Relaxed structures from a DFT study of these cases:
- N on O's site with added H near the interface of amorphous Al2O3 on bixbyite In2O3(001)
- N on O's site near the interface of amorphous Al2O3 on bixbyite In2O3(001)

They can include metastable forms and reference structures, such as a clean host or a free molecule. Learned potentials proposed many of the starting structures, and made any amorphous part.

A periodic cell (Al44In48NO137, net moment 1 μB), relaxed in HSE06:
230
Lattice="10.1571 0 0 0 10.1571 0 0 0 26.5713" pbc="T T T"
O 6.49 3.959 0.187
O 1.944 4.484 0.181
O 3.865 9.434 0.34
In 2.66 7.732 0.921
In 0.101 4.931 1.025
In 7.878 2.658 1.14
In 7.608 7.723 1.135
In 0.212 9.803 1.081
In 5.271 0.539 1.249
In 2.716 2.797 1.199
In 5.327 5.395 1.215
O 9.312 1.214 2.105
O 1.192 6.403 2.122
O 6.314 9.07 2.117
O 4.189 4.02 2.244
O 3.999 6.765 2.295
O 1.716 9.131 2.409
O 3.651 1.325 2.532
O 8.769 4.121 2.463
O 6.778 6.311 2.494
O 9.072 8.633 2.465
O 6.492 1.698 2.63
O 1.387 3.612 2.66
In 7.826 0.103 3.322
In 2.653 5.226 3.306
In 0.489 7.734 3.639
In 5.514 7.748 3.634
In 9.99 2.665 3.672
In 4.911 2.655 3.756
In 2.663 0.136 3.978
In 7.809 5.216 4.019
O 4.007 8.696 4.742
O 1.355 1.694 4.833
O 6.448 3.676 4.794
O 9.114 6.795 4.796
O 6.788 9.178 4.84
O 8.753 1.26 4.857
O 3.682 4.139 4.932
O 1.73 6.335 4.87
O 9.194 4.023 5.236
O 6.343 6.446 5.191
O 1.254 9.097 5.197
O 4.095 1.306 5.252
In 0.151 0.485 6.215
In 2.675 2.684 6.232
In 7.771 2.686 6.207
In 5.258 4.938 6.175
In 0.145 5.57 6.218
In 2.673 7.758 6.202
In 7.761 7.78 6.193
In 5.228 9.953 6.194
O 6.354 1.345 7.16
O 1.203 4.032 7.207
O 4.116 6.407 7.18
O 9.182 9.111 7.168
O 6.759 4.146 7.521
O 8.725 6.36 7.547
O 3.639 9.183 7.534
O 1.687 1.253 7.588
O 9.1 1.723 7.629
O 1.339 6.808 7.638
O 6.405 8.739 7.607
N 3.924 3.574 7.803
In 7.749 0.16 8.387
In 2.656 5.24 8.452
In 4.856 7.788 8.742
In 0.473 2.699 8.76
In 5.59 2.69 8.785
In 9.947 7.782 8.753
In 2.668 0.16 9.102
In 7.756 5.252 9.081
O 6.406 6.827 9.832
O 6.786 1.287 9.928
O 9.096 3.672 9.864
O 1.318 8.759 9.885
O 8.716 9.214 9.921
O 3.99 1.716 9.955
O 1.673 4.133 10.004
O 3.621 6.403 9.961
O 6.378 4.076 10.303
O 9.184 6.44 10.321
O 4.081 9.152 10.307
O 1.234 1.37 10.351
In 5.182 0.535 11.321
In 2.66 2.692 11.345
In 7.782 2.725 11.278
In 0.127 4.894 11.307
In 5.242 5.616 11.271
In 2.676 7.831 11.298
In 7.718 7.799 11.269
In 0.107 10.005 11.291
O 4.123 4.055 12.167
O 6.284 9.151 12.216
O 9.171 1.385 12.375
O 1.23 6.441 12.354
O 6.41 1.824 12.613
O 8.757 4.132 12.649
O 6.795 6.377 12.6
O 9.087 8.781 12.624
O 4.023 6.888 12.683
O 1.673 9.208 12.651
O 1.361 3.666 12.77
O 3.61 1.332 12.854
In 7.67 0.149 13.413
In 2.733 5.287 13.395
In 4.921 2.765 13.83
In 0.389 7.768 13.787
In 9.989 2.748 13.924
In 5.51 7.762 13.919
In 7.88 5.329 14.156
In 2.545 0.087 14.273
O 3.889 4.318 14.825
O 8.927 6.996 14.871
O 6.977 8.974 14.854
O 4.161 9.093 14.978
O 1.057 1.436 15.093
O 6.727 3.596 15.063
O 8.672 1.139 15.191
O 5.795 1.293 15.18
O 6.13 6.177 15.256
O 2.135 6.294 15.255
O 9.36 4.177 15.358
O 1.102 8.927 15.421
Al 7.255 2.028 15.777
Al 7.987 8.085 15.921
Al 4.766 0.2 16.057
Al 10.136 0.191 16.09
Al 5.997 4.742 16.224
O 3.331 1.201 16.285
Al 3.088 4.969 16.295
O 1.636 3.905 16.443
Al 0.077 4.785 16.747
Al 1.706 7.326 16.667
Al 1.904 2.117 16.754
O 9.125 9.066 16.898
O 4.632 4.098 17.152
O 0.163 6.514 17.23
O 7.041 7.64 17.339
O 7.449 4.888 17.368
O 0.611 1.097 17.538
O 7.322 2.098 17.544
O 5.626 9.983 17.519
O 3.013 6.228 17.606
O 1.431 8.547 17.989
Al 9.831 8.126 18.322
Al 8.002 3.51 18.409
O 9.776 3.97 18.36
Al 7.462 6.32 18.377
O 2.414 2.806 18.516
Al 5.861 8.425 18.472
Al 4.137 3.226 18.593
Al 6.516 0.871 18.703
O 4.175 8.203 18.933
O 5.958 6.511 19.237
Al 0.722 0.704 19.275
Al 3.764 6.407 19.307
Al 2.569 8.745 19.3
O 4.99 1.824 19.378
O 8.775 6.964 19.412
Al 1.08 3.581 19.456
O 6.818 9.43 19.558
O 9.719 9.515 19.605
O 6.899 3.922 19.7
O 4.202 4.583 19.703
O 2.415 0.269 19.775
O 7.689 1.455 20.03
O 2.191 7.25 20.132
O 0.256 2.172 20.19
O 1.808 4.718 20.59
Al 5.897 5.291 20.598
Al 8.212 9.861 20.647
Al 3.925 1.006 20.773
Al 6.482 2.573 20.912
O 4.369 6.35 21.188
Al 8.508 6.821 21.225
O 3.083 2.428 21.519
Al 3.615 4.213 21.474
Al 1.578 6.286 21.471
Al 9.291 2.279 21.622
O 5.538 1.222 21.733
O 7.262 5.714 21.675
O 5.431 3.937 21.778
O 7.851 8.401 21.78
O 3.729 9.49 21.77
O 10.009 6.169 21.941
O 9.149 0.541 22.024
O 7.769 2.98 22.085
Al 3.999 7.728 22.215
O 0.194 3.394 22.552
O 2.364 7.308 22.76
O 1.47 0.936 22.936
Al 1.873 2.809 22.893
O 2.748 4.489 23.018
Al 6.908 4.231 23.079
Al 2.925 10.15 23.191
Al 6.919 8.32 23.34
Al 10.147 0.055 23.399
Al 9.952 4.982 23.356
Al 5.71 1.192 23.479
O 5.212 7.756 23.509
O 0.116 8.548 23.934
O 6.883 10.034 23.985
O 4.09 0.914 24.121
O 8.42 4.713 24.113
O 6.114 5.401 24.148
O 6.153 2.733 24.166
O 7.949 7.413 24.415
O 0.883 5.839 24.491
Al 1.755 7.644 24.49
O 2.51 9.299 24.619
O 1.676 3.011 24.663
O 9.477 1.02 24.783
Al 4.841 6.345 24.912
Al 2.396 4.768 25.019
Al 7.498 5.838 25.213
Al 7.912 0.336 25.385
O 3.146 6.786 25.372
Al 9.455 7.784 25.389
O 4.187 4.589 25.49
Al 0.456 2.188 25.608
Al 5.304 3.222 25.629
Al 3.211 0.428 25.746
O 6.056 6.716 26.28
O 0.887 8.046 26.304
O 8.616 9.14 26.318
O 4.216 1.96 26.436
O 6.929 1.155 26.524
O 8.803 6.338 26.503
O 1.573 1.097 26.556
O 9.573 3.181 26.561

A periodic cell (Al44In48NO137, charge -1), relaxed in HSE06:
230
Lattice="10.1571 0 0 0 10.1571 0 0 0 26.5713" pbc="T T T"
O 6.464 4.013 0.143
O 1.937 4.486 0.244
O 3.874 9.484 0.35
In 2.675 7.784 0.967
In 7.869 2.692 1.13
In 0.089 4.939 1.106
In 0.213 9.844 1.09
In 2.715 2.794 1.239
In 7.623 7.761 1.167
In 5.288 0.572 1.258
In 5.366 5.444 1.273
O 9.314 1.247 2.099
O 1.198 6.438 2.138
O 6.316 9.094 2.133
O 4.201 4.04 2.193
O 4.011 6.797 2.323
O 1.719 9.177 2.414
O 3.657 1.346 2.533
O 8.732 4.137 2.476
O 6.802 6.348 2.529
O 9.084 8.671 2.478
O 6.497 1.732 2.621
O 1.356 3.64 2.658
In 7.825 0.132 3.341
In 2.652 5.249 3.32
In 9.995 2.679 3.706
In 0.487 7.761 3.669
In 5.525 7.759 3.691
In 4.909 2.699 3.766
In 2.675 0.171 4.008
In 7.788 5.219 4.079
O 4.008 8.728 4.75
O 6.452 3.675 4.819
O 3.649 4.146 4.837
O 9.105 6.811 4.806
O 8.765 1.273 4.864
O 1.375 1.721 4.857
O 1.723 6.373 4.879
O 6.798 9.182 4.85
O 4.117 1.32 5.241
O 9.215 4.04 5.237
O 6.323 6.423 5.24
O 1.26 9.123 5.205
In 0.17 0.506 6.239
In 7.792 2.704 6.236
In 0.162 5.589 6.239
In 2.679 7.791 6.23
In 7.755 7.777 6.222
In 5.236 9.978 6.211
In 2.735 2.716 6.281
In 5.208 4.884 6.278
O 6.371 1.35 7.16
O 1.199 4.043 7.217
O 4.126 6.531 7.177
O 9.192 9.124 7.174
O 3.648 9.252 7.546
O 1.694 1.266 7.606
O 9.121 1.723 7.644
O 6.904 4.131 7.555
O 8.748 6.387 7.563
O 6.418 8.76 7.623
N 4.045 3.691 7.655
O 1.358 6.813 7.658
In 7.755 0.181 8.395
In 2.734 5.202 8.427
In 4.861 7.808 8.743
In 0.495 2.715 8.765
In 5.54 2.732 8.752
In 9.965 7.791 8.754
In 2.68 0.181 9.118
In 7.785 5.249 9.093
O 6.417 6.835 9.832
O 6.772 1.307 9.926
O 9.119 3.665 9.892
O 1.325 8.77 9.899
O 8.722 9.224 9.929
O 3.999 1.71 9.988
O 1.698 4.139 10.011
O 3.634 6.397 9.972
O 6.38 4.083 10.316
O 9.197 6.445 10.335
O 4.088 9.147 10.321
O 1.237 1.374 10.371
In 5.195 0.537 11.317
In 2.671 2.695 11.347
In 7.769 2.722 11.271
In 0.14 4.885 11.301
In 5.243 5.614 11.261
In 2.682 7.821 11.292
In 7.722 7.8 11.259
In 0.112 10.007 11.294
O 4.136 4.048 12.179
O 6.289 9.148 12.226
O 9.166 1.376 12.385
O 1.233 6.432 12.358
O 6.419 1.815 12.64
O 8.754 4.125 12.644
O 6.794 6.382 12.601
O 9.087 8.779 12.628
O 4.023 6.882 12.69
O 1.674 9.192 12.664
O 1.361 3.656 12.774
O 3.613 1.317 12.873
In 7.672 0.136 13.421
In 2.74 5.277 13.382
In 4.915 2.739 13.848
In 0.384 7.757 13.777
In 9.988 2.734 13.908
In 5.52 7.753 13.913
In 7.868 5.319 14.137
In 2.563 0.06 14.276
O 3.839 4.267 14.821
O 8.917 6.987 14.859
O 6.98 8.963 14.875
O 4.164 9.049 14.99
O 1.052 1.402 15.079
O 6.714 3.574 15.085
O 8.67 1.122 15.209
O 5.788 1.255 15.22
O 9.335 4.159 15.333
O 6.124 6.158 15.251
O 2.133 6.271 15.257
O 1.099 8.89 15.439
Al 7.246 2.004 15.786
Al 7.992 8.067 15.939
Al 4.773 0.136 16.088
Al 10.132 0.169 16.085
Al 6.013 4.742 16.239
O 3.332 1.151 16.271
Al 3.047 4.93 16.283
O 1.598 3.86 16.421
Al 1.908 2.078 16.718
Al 0.051 4.77 16.711
Al 1.658 7.298 16.657
O 9.134 9.054 16.917
O 4.627 4.096 17.128
O 0.102 6.499 17.195
O 7.446 4.879 17.392
O 7.062 7.61 17.361
O 0.629 1.067 17.528
O 7.299 2.058 17.559
O 2.844 6.119 17.64
O 5.568 9.895 17.589
O 1.457 8.491 18.026
O 9.753 3.935 18.308
Al 7.987 3.479 18.401
Al 7.585 6.322 18.397
Al 9.857 8.133 18.352
O 2.446 2.766 18.467
Al 4.163 3.197 18.558
Al 5.85 8.296 18.577
Al 6.507 0.812 18.717
O 4.14 7.991 18.98
Al 0.757 0.699 19.265
Al 1.088 3.585 19.339
Al 2.596 8.707 19.35
O 5.006 1.811 19.381
Al 3.346 6.211 19.394
O 6.206 6.591 19.399
O 8.896 6.952 19.446
O 6.816 9.406 19.599
O 9.737 9.533 19.603
O 6.931 3.901 19.72
O 4.282 4.56 19.657
O 2.454 0.258 19.764
O 7.713 1.438 20.049
O 0.296 2.188 20.155
O 1.871 4.882 20.232
O 2.112 7.323 20.307
Al 5.942 5.31 20.592
Al 8.237 9.829 20.657
Al 3.93 1.014 20.776
Al 6.486 2.566 20.917
O 4.285 6.258 21.212
Al 8.565 6.781 21.251
Al 3.692 4.242 21.413
Al 9.255 2.261 21.548
O 3.099 2.479 21.506
Al 1.666 6.161 21.638
O 5.531 1.228 21.737
O 7.31 5.673 21.726
O 5.449 3.946 21.784
O 7.898 8.369 21.796
O 3.737 9.5 21.775
O 9.18 0.533 22.012
O 10.054 6.117 21.993
O 7.756 2.944 22.107
Al 3.987 7.718 22.192
O 0.142 3.39 22.48
O 2.485 4.675 22.667
Al 1.818 2.861 22.801
O 1.498 0.976 22.941
O 2.402 7.351 22.864
Al 6.944 4.241 23.087
Al 2.941 0.002 23.205
Al 6.945 8.305 23.344
Al 0.01 0.087 23.405
Al 9.967 4.955 23.396
Al 5.735 1.198 23.482
O 5.226 7.742 23.476
O 0.118 8.585 23.961
O 6.908 10.033 23.98
O 4.115 0.924 24.122
O 6.164 2.741 24.166
O 8.439 4.693 24.16
O 6.134 5.401 24.167
O 7.956 7.402 24.44
O 0.869 5.876 24.546
Al 1.765 7.709 24.549
O 1.639 3.161 24.576
O 2.506 9.357 24.657
O 9.495 1.066 24.778
Al 4.833 6.349 24.897
Al 2.324 4.871 25.148
O 4.105 4.584 25.271
Al 7.498 5.826 25.256
Al 7.933 0.361 25.383
Al 9.457 7.794 25.407
O 3.142 6.812 25.453
Al 0.472 2.266 25.58
Al 5.268 3.277 25.583
Al 3.233 0.483 25.755
O 6.026 6.724 26.286
O 0.891 8.083 26.325
O 8.625 9.164 26.321
O 4.221 2.01 26.425
O 1.595 1.181 26.522
O 6.946 1.175 26.521
O 8.795 6.361 26.542
O 9.578 3.226 26.558

A periodic cell (Al44In48NO137, charge +4, net moment 1 μB), relaxed in HSE06:
230
Lattice="10.1571 0 0 0 10.1571 0 0 0 26.5713" pbc="T T T"
O 6.518 3.992 0.225
O 2.106 4.526 0.22
O 3.896 9.41 0.279
In 0.093 5.006 0.802
In 2.647 7.77 0.808
In 0.181 9.785 1.018
In 7.936 2.675 1.103
In 7.584 7.731 1.113
In 5.293 0.509 1.196
In 2.704 2.733 1.224
In 5.283 5.382 1.206
O 1.067 6.421 2.024
O 9.306 1.212 2.057
O 6.313 9.085 2.103
O 3.951 6.783 2.188
O 1.702 9.095 2.343
O 8.81 4.144 2.417
O 9.052 8.635 2.446
O 3.709 1.272 2.524
O 4.196 4.058 2.494
O 6.735 6.319 2.479
O 6.551 1.693 2.587
O 1.462 3.54 2.727
In 2.535 5.321 3.041
In 7.839 0.086 3.299
In 9.938 2.665 3.603
In 0.465 7.727 3.589
In 5.516 7.782 3.594
In 5.029 2.535 3.716
In 2.657 0.051 3.885
In 7.838 5.229 3.948
O 1.245 1.534 4.694
O 4.02 8.711 4.714
O 8.703 1.267 4.837
O 1.858 6.199 4.816
O 9.167 6.765 4.772
O 6.777 9.214 4.837
O 6.32 3.759 4.858
O 6.436 6.53 5.133
O 4.019 1.38 5.226
O 9.153 3.997 5.218
O 1.257 9.014 5.154
In 2.384 2.424 6.135
In 0.068 0.385 6.167
In 7.76 2.652 6.227
In 0.154 5.525 6.183
In 2.707 7.724 6.161
In 7.819 7.81 6.18
In 5.225 9.957 6.219
In 5.618 5.165 6.366
O 4.109 3.571 6.797
O 1.35 3.977 7.133
O 6.314 1.354 7.209
O 4.123 6.344 7.188
O 9.189 9.069 7.176
O 8.727 6.307 7.518
O 3.655 9.152 7.506
O 1.639 1.147 7.566
O 9.11 1.688 7.604
O 6.824 4.073 7.635
O 1.308 6.806 7.555
O 6.423 8.727 7.594
N 3.993 3.684 8.037
In 7.774 0.109 8.435
In 2.53 5.408 8.552
In 0.476 2.645 8.803
In 4.902 7.808 8.801
In 9.957 7.76 8.79
In 5.773 2.591 8.972
In 2.698 0.114 9.126
In 7.835 5.24 9.172
O 6.442 6.8 9.838
O 4.071 1.711 9.909
O 9.138 3.631 9.89
O 1.685 4.116 9.947
O 1.363 8.717 9.871
O 8.765 9.168 9.926
O 6.905 1.2 10.014
O 3.649 6.432 9.962
O 1.303 1.341 10.329
O 9.243 6.411 10.325
O 4.115 9.159 10.315
O 6.443 4.05 10.361
In 5.29 5.609 11.332
In 7.754 7.786 11.328
In 0.151 9.986 11.335
In 5.194 0.506 11.415
In 2.71 2.675 11.366
In 7.86 2.703 11.382
In 0.168 4.875 11.365
In 2.708 7.842 11.361
O 4.144 4.048 12.152
O 6.318 9.126 12.241
O 9.233 1.367 12.398
O 1.265 6.441 12.354
O 6.436 1.811 12.636
O 6.844 6.352 12.609
O 9.13 8.763 12.64
O 1.389 3.651 12.743
O 8.8 4.132 12.681
O 4.067 6.878 12.685
O 1.709 9.215 12.66
O 3.642 1.322 12.835
In 2.754 5.288 13.411
In 7.709 0.135 13.457
In 0.423 7.743 13.839
In 4.945 2.765 13.871
In 10.028 2.755 13.978
In 5.522 7.763 13.971
In 7.902 5.327 14.204
In 2.553 0.095 14.312
O 3.88 4.308 14.824
O 8.938 7.001 14.893
O 6.994 8.974 14.876
O 4.177 9.107 14.982
O 1.077 1.445 15.108
O 6.735 3.604 15.073
O 8.691 1.152 15.2
O 5.82 1.294 15.186
O 2.127 6.316 15.246
O 6.131 6.173 15.26
O 9.375 4.185 15.383
O 1.113 8.945 15.432
Al 7.274 2.04 15.796
Al 8.003 8.092 15.951
Al 4.778 0.216 16.067
Al 10.146 0.199 16.117
Al 6.01 4.75 16.245
O 3.345 1.222 16.278
Al 3.095 4.98 16.303
O 1.645 3.922 16.458
Al 1.718 7.339 16.685
Al 1.917 2.134 16.773
Al 0.086 4.8 16.778
O 9.133 9.077 16.92
O 4.63 4.12 17.155
O 0.175 6.53 17.255
O 7.453 4.9 17.381
O 7.031 7.651 17.353
O 5.626 10.012 17.533
O 0.618 1.119 17.552
O 7.329 2.123 17.56
O 3.027 6.256 17.6
O 1.436 8.569 17.994
Al 9.84 8.13 18.336
Al 8.01 3.531 18.432
O 9.784 3.988 18.39
Al 7.442 6.33 18.39
O 2.419 2.823 18.538
Al 5.864 8.461 18.476
Al 4.138 3.253 18.596
Al 6.527 0.897 18.703
O 4.184 8.229 18.961
Al 0.723 0.725 19.285
Al 3.792 6.43 19.29
O 5.939 6.523 19.259
Al 2.573 8.772 19.294
O 5.007 1.87 19.394
O 8.755 6.96 19.435
Al 1.081 3.59 19.476
O 6.826 9.461 19.563
O 9.732 9.525 19.622
O 6.91 3.968 19.73
O 4.187 4.603 19.715
O 2.421 0.295 19.778
O 7.704 1.492 20.041
O 2.198 7.276 20.143
O 0.263 2.187 20.227
Al 5.87 5.301 20.608
Al 8.222 9.883 20.628
O 1.79 4.72 20.657
Al 3.899 1.042 20.751
Al 6.461 2.587 20.894
O 4.348 6.338 21.219
Al 8.455 6.819 21.227
Al 1.503 6.316 21.43
O 3.061 2.447 21.548
Al 3.584 4.252 21.489
Al 9.249 2.297 21.613
O 5.512 1.227 21.718
O 5.4 3.944 21.796
O 7.177 5.762 21.771
O 7.853 8.421 21.768
O 3.697 9.502 21.774
O 9.118 0.561 22.036
O 9.95 6.164 21.965
O 7.735 3.009 22.095
Al 3.926 7.745 22.153
O 0.15 3.385 22.627
O 2.31 7.287 22.753
Al 1.856 2.818 22.905
O 1.451 0.95 22.989
Al 6.815 4.234 23.061
O 2.777 4.476 23.094
Al 2.909 0.007 23.186
Al 6.917 8.369 23.278
Al 10.121 0.061 23.376
Al 5.685 1.199 23.443
Al 9.858 4.976 23.364
O 5.186 7.828 23.475
O 0.059 8.542 23.915
O 6.86 10.051 23.972
O 4.082 0.908 24.146
O 8.288 4.752 24.125
O 6.156 2.723 24.161
O 5.875 5.34 24.273
O 7.838 7.407 24.415
Al 1.691 7.635 24.44
O 0.815 5.8 24.541
O 2.496 9.269 24.607
O 1.714 3.007 24.705
O 9.472 1.005 24.803
Al 2.405 4.766 24.94
Al 4.862 6.689 24.86
Al 7.402 5.836 25.244
Al 7.881 0.366 25.349
O 3.139 6.734 25.32
Al 9.378 7.797 25.34
Al 0.476 2.155 25.569
O 4.241 4.466 25.58
Al 3.202 0.414 25.715
Al 5.424 3.075 25.695
O 6.011 6.786 26.298
O 0.836 8.034 26.269
O 8.556 9.156 26.303
O 6.886 1.258 26.452
O 4.225 1.946 26.491
O 9.631 3.203 26.522
O 8.748 6.348 26.477
O 1.585 1.083 26.567

A periodic cell (Al44HIn48NO137, charge +3, net moment 1 μB), relaxed in r2SCAN:
231
Lattice="10.1571 0 0 0 10.1571 0 0 0 26.5713" pbc="T T T"
O 6.703 4.162 0.049
O 2.131 4.567 0.156
O 3.921 9.392 0.3
In 0.199 4.99 0.982
In 2.66 7.763 0.953
In 7.972 2.747 1.144
In 0.231 9.832 1.05
In 2.766 2.802 1.172
In 5.315 5.439 1.165
In 7.637 7.755 1.16
In 5.286 0.54 1.266
O 9.343 1.262 2.062
O 1.238 6.443 2.101
O 6.348 9.116 2.12
O 4.27 4.014 2.195
O 4.019 6.787 2.3
O 1.741 9.17 2.39
O 3.687 1.339 2.521
O 8.844 4.185 2.453
O 6.782 6.324 2.474
O 9.106 8.674 2.454
O 6.548 1.754 2.572
O 1.433 3.651 2.6
In 7.861 0.143 3.312
In 2.705 5.249 3.289
In 0.512 7.766 3.626
In 5.542 7.762 3.63
In 4.96 2.674 3.737
In 10.04 2.711 3.653
In 2.688 0.174 3.962
In 7.838 5.244 3.997
O 4.036 8.741 4.714
O 8.791 1.29 4.838
O 1.388 1.74 4.821
O 6.489 3.69 4.779
O 1.763 6.361 4.848
O 9.14 6.824 4.777
O 6.822 9.206 4.831
O 3.714 4.165 4.896
O 4.132 1.339 5.243
O 9.23 4.04 5.228
O 6.38 6.463 5.181
O 1.274 9.136 5.171
In 0.174 0.504 6.19
In 2.72 2.712 6.207
In 7.8 2.699 6.188
In 5.298 4.946 6.152
In 0.17 5.593 6.183
In 2.704 7.82 6.15
In 7.793 7.798 6.177
In 5.262 9.974 6.179
O 4.173 6.473 7.113
O 6.383 1.356 7.16
O 1.244 4.071 7.22
O 9.218 9.128 7.166
O 6.792 4.147 7.52
O 8.758 6.366 7.544
O 3.673 9.206 7.525
O 1.732 1.266 7.575
O 9.115 1.733 7.627
O 1.359 6.874 7.586
O 6.444 8.743 7.605
N 3.983 3.624 7.775
In 2.71 5.37 8.286
In 7.779 0.15 8.378
In 0.507 2.648 8.725
In 4.905 7.799 8.728
In 9.961 7.788 8.741
In 5.611 2.671 8.771
In 2.694 0.142 9.093
In 7.795 5.246 9.064
H 2.847 3.474 9.501
O 6.419 6.794 9.839
O 6.814 1.261 9.929
O 9.252 3.678 9.915
O 2.038 3.898 9.863
O 3.631 6.374 9.918
O 1.343 8.729 9.888
O 8.723 9.188 9.942
O 3.997 1.714 9.981
O 6.452 4.041 10.294
O 9.207 6.421 10.329
O 4.116 9.136 10.303
O 1.241 1.317 10.377
In 5.254 5.548 11.247
In 5.228 0.502 11.311
In 7.81 2.667 11.265
In 2.717 7.803 11.27
In 7.721 7.766 11.276
In 0.12 9.933 11.304
In 0.041 4.895 11.408
In 2.652 2.484 11.528
O 4.134 3.97 12.163
O 6.291 9.103 12.236
O 1.252 6.384 12.318
O 9.18 1.314 12.373
O 6.429 1.791 12.628
O 6.818 6.331 12.62
O 4.047 6.832 12.649
O 1.303 3.632 12.71
O 8.705 4.069 12.68
O 9.11 8.685 12.679
O 1.712 9.15 12.673
O 3.65 1.228 12.931
In 7.668 0.108 13.43
In 2.761 5.237 13.352
In 0.468 7.715 13.785
In 4.94 2.717 13.876
In 9.967 2.657 13.917
In 5.501 7.716 13.921
In 7.804 5.248 14.179
In 2.561 0.007 14.333
O 3.783 4.219 14.817
O 7.043 8.864 14.833
O 8.987 6.931 15.024
O 4.171 9.006 15.037
O 1.06 1.374 15.089
O 6.645 3.553 15.107
O 8.67 1.101 15.203
O 5.828 1.18 15.191
O 2.135 6.314 15.207
O 9.242 4.041 15.341
O 6.107 6.134 15.268
O 1.059 8.874 15.472
Al 7.248 1.996 15.792
Al 7.981 8.088 16.021
Al 4.769 0.133 16.106
Al 10.112 0.192 16.108
O 3.335 1.153 16.304
Al 5.995 4.737 16.293
Al 3.002 4.933 16.27
O 1.564 3.835 16.359
Al 1.589 7.308 16.628
Al 1.905 2.085 16.747
Al 10.152 4.629 16.694
O 10.134 6.421 16.933
O 9.079 9.116 16.973
O 4.568 4.155 17.147
O 7.452 4.87 17.4
O 7.028 7.605 17.381
O 7.276 2.086 17.55
O 0.604 1.097 17.555
O 5.579 9.906 17.587
O 2.697 6.101 17.659
O 1.32 8.456 18.02
O 9.757 3.974 18.366
Al 7.554 6.312 18.415
O 2.383 2.853 18.502
Al 7.972 3.464 18.465
Al 9.739 8.352 18.479
Al 4.115 3.252 18.59
Al 5.84 8.335 18.587
Al 6.468 0.856 18.715
O 4.096 8.025 18.893
Al 0.74 0.817 19.319
Al 2.544 8.757 19.266
O 4.959 1.848 19.354
Al 3.413 6.306 19.37
O 6.173 6.636 19.413
O 8.882 7.014 19.429
Al 1.078 3.655 19.463
O 6.799 9.451 19.613
O 2.428 0.294 19.72
O 6.883 3.994 19.723
O 4.202 4.623 19.682
O 9.703 9.67 19.686
O 7.664 1.526 19.996
O 0.272 2.265 20.247
O 2.063 7.347 20.198
O 1.832 4.844 20.551
Al 5.877 5.366 20.618
Al 8.169 9.96 20.704
Al 3.918 1.05 20.761
Al 6.487 2.633 20.916
O 4.272 6.338 21.202
Al 8.463 6.85 21.257
O 3.07 2.486 21.503
Al 3.63 4.281 21.501
Al 1.491 6.354 21.535
O 5.545 1.254 21.705
Al 9.309 2.363 21.689
O 3.711 9.523 21.741
O 5.418 3.978 21.785
O 7.193 5.782 21.795
O 7.882 8.456 21.8
O 9.94 6.169 21.993
O 9.102 0.63 22.071
O 7.778 3.073 22.068
Al 3.953 7.765 22.182
O 0.212 3.446 22.633
O 2.328 7.357 22.783
O 1.462 0.955 22.932
Al 1.898 2.831 22.92
O 2.771 4.526 23.046
Al 6.845 4.272 23.088
Al 2.908 10.155 23.185
Al 6.972 8.363 23.348
Al 10.128 0.086 23.408
Al 5.708 1.2 23.449
Al 9.873 5.007 23.429
O 5.223 7.855 23.463
O 0.058 8.572 23.94
O 6.898 10.068 23.993
O 4.095 0.911 24.105
O 6.18 2.744 24.111
O 8.316 4.723 24.158
O 5.911 5.378 24.251
O 0.861 5.843 24.516
O 7.869 7.354 24.452
Al 1.717 7.652 24.514
O 2.517 9.288 24.618
O 1.768 3.014 24.69
O 9.499 1.071 24.802
Al 2.472 4.811 24.95
Al 4.913 6.711 24.87
O 3.187 6.714 25.279
Al 7.91 0.433 25.382
Al 7.425 5.723 25.382
Al 9.389 7.795 25.385
Al 0.52 2.202 25.6
O 4.296 4.42 25.567
Al 3.246 0.415 25.736
Al 5.538 3.054 25.712
O 6.028 6.841 26.301
O 0.882 8.037 26.281
O 8.576 9.205 26.308
O 6.884 1.401 26.406
O 1.626 1.099 26.549
O 4.282 1.919 26.453
O 9.681 3.255 26.539
O 8.804 6.359 26.535
